Relaxed structures: Fm-3m PbTe(100) on Pmc21 ScAlN2(010) [wurtzite (10-10)]

3 cells of PbTe(100) on 4 of ScAlN2(010), with [001] along [100]; the film is strained by +2.1% and +1.1% in the plane and +0.0% along its normal. The learned potential PET-MAD placed the film on the substrate, for up to three pairs of terminations. DFT then relaxed up to 6 Å on each side of the interface, with the rest of the substrate held and the rest of the film rigid, and the same atoms of each slab alone.

The interface (32 Al, 64 N, 21 Pb, 32 Sc and 21 Te atoms), relaxed in r2SCAN+rVV10:
170
Lattice="-6.6435 0 0 -3.3217 -9.8678 0 0 0 57.6" pbc="T T F"
N -6.65 -7.006 6.984
N -3.328 -7.006 6.984
Sc -6.649 -4.965 6.959
Sc -3.327 -4.965 6.959
N -6.65 -2.072 6.984
N -3.328 -2.072 6.984
Sc -6.649 -0.031 6.959
Sc -3.327 -0.031 6.959
Al -8.311 -7.435 7.821
Al -4.989 -7.435 7.821
Al -4.989 -2.501 7.821
Al -1.668 -2.501 7.821
N -8.311 -9.357 7.966
N -4.989 -9.357 7.966
N -4.989 -4.423 7.966
N -1.667 -4.423 7.966
N -8.31 -6.898 9.636
N -4.988 -6.898 9.636
N -4.988 -1.964 9.636
N -1.666 -1.964 9.636
Al -8.309 -5.023 9.755
Al -4.988 -5.023 9.755
Al -4.988 -0.09 9.755
Al -1.666 -0.09 9.755
N -6.648 -9.559 10.661
N -3.326 -9.559 10.661
Sc -6.647 -7.395 10.708
Sc -3.325 -7.395 10.708
N -6.648 -4.625 10.661
N -3.326 -4.625 10.661
Sc -6.647 -2.461 10.708
Sc -3.325 -2.461 10.708
Sc -6.644 -9.865 12.777
Sc -3.322 -9.865 12.777
N -6.644 -7.093 12.825
N -3.322 -7.093 12.825
Sc -6.644 -4.931 12.777
Sc -3.322 -4.931 12.777
N -6.644 -2.159 12.825
N -3.322 -2.159 12.825
Al -8.304 -7.493 13.752
Al -4.983 -7.493 13.752
Al -4.983 -2.559 13.752
Al -1.661 -2.559 13.752
N -8.304 -9.371 13.871
N -4.983 -9.371 13.871
N -4.983 -4.437 13.871
N -1.661 -4.437 13.871
N -8.304 -6.904 15.523
N -4.983 -6.904 15.523
N -4.983 -1.97 15.523
N -1.661 -1.97 15.523
Al -8.304 -5.026 15.642
Al -4.983 -5.026 15.642
Al -4.983 -0.092 15.642
Al -1.661 -0.092 15.642
N -6.644 -9.56 16.569
N -3.322 -9.56 16.569
Sc -6.644 -7.398 16.617
Sc -3.322 -7.398 16.617
N -6.644 -4.626 16.569
N -3.322 -4.626 16.569
Sc -6.644 -2.464 16.617
Sc -3.322 -2.464 16.617
Sc -6.644 -9.865 18.693
Sc -3.322 -9.865 18.693
N -6.644 -7.093 18.74
N -3.322 -7.093 18.74
Sc -6.644 -4.931 18.693
Sc -3.322 -4.931 18.693
N -6.644 -2.159 18.74
N -3.322 -2.159 18.74
Al -8.304 -7.493 19.668
Al -4.983 -7.493 19.668
Al -4.983 -2.559 19.668
Al -1.661 -2.559 19.668
N -8.304 -9.371 19.787
N -4.983 -9.371 19.787
N -4.983 -4.437 19.787
N -1.661 -4.437 19.787
N -8.304 -6.904 21.439
N -4.983 -6.904 21.439
N -4.983 -1.97 21.439
N -1.661 -1.97 21.439
Al -8.304 -5.026 21.558
Al -4.983 -5.026 21.558
Al -4.983 -0.092 21.558
Al -1.661 -0.092 21.558
N -6.644 -9.56 22.485
N -3.322 -9.56 22.485
Sc -6.644 -7.398 22.533
Sc -3.322 -7.398 22.533
N -6.644 -4.626 22.485
N -3.322 -4.626 22.485
Sc -6.644 -2.464 22.533
Sc -3.322 -2.464 22.533
Sc -3.323 -9.857 24.602
N -6.667 -7.072 24.642
Sc -6.662 -4.925 24.594
Sc -3.325 -4.922 24.612
Sc -3.348 -0.014 24.579
N -3.328 -7.083 24.659
N -3.334 -2.171 24.651
N -6.662 -2.145 24.663
Al -5.01 -7.487 25.539
N -5.016 -9.365 25.62
Al -8.308 -7.478 25.59
Al -4.997 -2.557 25.578
Al -1.68 -2.568 25.587
N -8.297 -9.357 25.688
N -5.007 -4.432 25.661
N -1.658 -4.445 25.712
N -5.035 -6.905 27.323
N -8.306 -6.9 27.402
Al -5.004 -4.997 27.439
N -4.977 -1.958 27.365
N -1.734 -1.97 27.376
Al -1.698 -0.059 27.385
Al -8.313 -4.989 27.518
Al -4.983 -0.05 27.476
N -3.379 -9.517 28.222
N -6.622 -9.456 28.346
N -3.368 -4.613 28.278
Sc -3.386 -7.46 28.393
N -6.609 -4.481 28.4
Sc -6.663 -2.246 28.426
Sc -6.633 -7.369 28.453
Sc -3.364 -2.62 28.477
Pb -2.49 -0.304 30.484
Pb -5.788 -4.282 30.719
Te -5.212 -7.319 31.144
Te -5.409 -1.091 31.071
Pb -8.69 -6.796 31.352
Te -2.121 -3.806 31.352
Te -8.649 -7.314 34.239
Pb -5.396 -0.937 34.238
Te -5.364 -4.086 34.439
Pb -2.083 -3.83 34.448
Te -2.047 -0.685 34.401
Pb -5.393 -7.316 34.527
Pb -8.695 -7.299 37.645
Te -5.373 -7.299 37.645
Pb -5.373 -4.01 37.645
Te -2.051 -4.01 37.645
Te -5.373 -0.72 37.645
Pb -2.051 -0.72 37.645
Te -8.695 -7.299 40.898
Pb -5.373 -7.299 40.898
Te -5.373 -4.01 40.898
Pb -2.051 -4.01 40.898
Pb -5.373 -0.72 40.898
Te -2.051 -0.72 40.898
Pb -8.695 -7.299 44.152
Te -5.373 -7.299 44.152
Pb -5.373 -4.01 44.152
Te -2.051 -4.01 44.152
Te -5.373 -0.72 44.152
Pb -2.051 -0.72 44.152
Te -8.693 -7.309 47.457
Te -5.371 -4.02 47.457
Te -2.049 -0.731 47.457
Pb -5.362 -7.302 47.555
Pb -2.04 -4.013 47.555
Pb -5.362 -0.724 47.555
Pb -8.695 -7.286 50.514
Pb -5.374 -3.997 50.514
Pb -2.052 -0.708 50.514
Te -5.373 -7.304 50.661
Te -2.052 -4.015 50.661
Te -5.373 -0.726 50.661

The strained slab of Fm-3m PbTe(100) alone (21 Pb and 21 Te atoms), relaxed in r2SCAN+rVV10:
42
Lattice="-6.6435 0 0 -3.3217 -9.8678 0 0 0 33.6" pbc="T T F"
Te -5.36 -7.281 7.045
Te -2.04 -3.99 7.046
Te -5.359 -0.699 7.042
Pb -8.851 -7.22 7.177
Pb -5.531 -3.932 7.175
Pb -2.222 -0.642 7.175
Te -8.706 -7.287 10.239
Pb -5.4 -7.269 10.162
Te -5.389 -3.993 10.239
Pb -2.075 -3.982 10.164
Pb -5.404 -0.691 10.163
Te -2.064 -0.708 10.235
Pb -8.753 -7.262 13.542
Te -5.431 -7.262 13.542
Pb -5.431 -3.973 13.542
Te -2.109 -3.973 13.542
Te -5.431 -0.683 13.542
Pb -2.109 -0.683 13.542
Te -8.753 -7.262 16.795
Pb -5.431 -7.262 16.795
Te -5.431 -3.973 16.795
Pb -2.109 -3.973 16.795
Pb -5.431 -0.683 16.795
Te -2.109 -0.683 16.795
Pb -8.753 -7.262 20.048
Te -5.431 -7.262 20.048
Pb -5.431 -3.973 20.048
Te -2.109 -3.973 20.048
Te -5.431 -0.683 20.048
Pb -2.109 -0.683 20.048
Te -8.751 -7.272 23.353
Te -5.429 -3.983 23.353
Te -2.107 -0.694 23.353
Pb -5.42 -7.265 23.452
Pb -2.098 -3.976 23.452
Pb -5.42 -0.687 23.452
Pb -8.753 -7.249 26.411
Pb -5.432 -3.96 26.411
Pb -2.11 -0.671 26.411
Te -5.431 -7.267 26.558
Te -2.11 -3.978 26.558
Te -5.432 -0.689 26.558
